Relaxed crystal structures

Hf3ZrN2 (C2/m), relaxed in r2SCAN:
{"group": "C2/m", "cell": {"a": 11.806, "b": 3.243, "c": 11.224, "beta": 118.53}, "sites": [["Hf", "4i", 0.1273, 0, 0.4808], ["Hf", "4i", 0.1282, 0, 0.9802], ["Hf", "4i", 0.3719, 0, 0.2697], ["Zr", "4i", 0.3751, 0, 0.772], ["N", "4i", 0.2492, 0, 0.8762], ["N", "4i", 0.2527, 0, 0.3787]]}

Hf3ZrN2 (Amm2), relaxed in r2SCAN:
{"group": "Amm2", "cell": {"a": 3.263, "b": 7.528, "c": 7.598}, "sites": [["Zr", "2a", 0, 0, 0.298], ["Hf", "2a", 0, 0, 0.7068], ["Hf", "4e", 0.5, 0.2956, 0.5028], ["N", "2a", 0, 0, 0.0003], ["N", "2b", 0.5, 0, 0.5073]]}

Hf3ZrN2 (Pm), relaxed in r2SCAN:
{"group": "Pm", "cell": {"a": 5.491, "b": 3.246, "c": 5.224, "beta": 89.54}, "sites": [["Zr", "1a", 0.326, 0, 0.263], ["Hf", "1a", 0.6855, 0, 0.7188], ["Hf", "1b", 0.826, 0.5, 0.2194], ["Hf", "1b", 0.1857, 0.5, 0.7627], ["N", "1a", 0.0035, 0, -0.011], ["N", "1b", 0.5097, 0.5, 0.4958]]}

Hf3Zr5N8 (R-3m), relaxed in r2SCAN:
{"group": "R-3m", "cell": {"a": 6.449, "c": 15.844}, "sites": [["Hf", "9d", 0.5, 0, 0.5], ["Zr", "3a", 0, 0, 0], ["Zr", "3b", 0, 0, 0.5], ["Zr", "9e", 0.5, 0, 0], ["N", "6c", 0, 0, 0.2462], ["N", "18h", 0.1641, 0.8359, 0.0859]]}
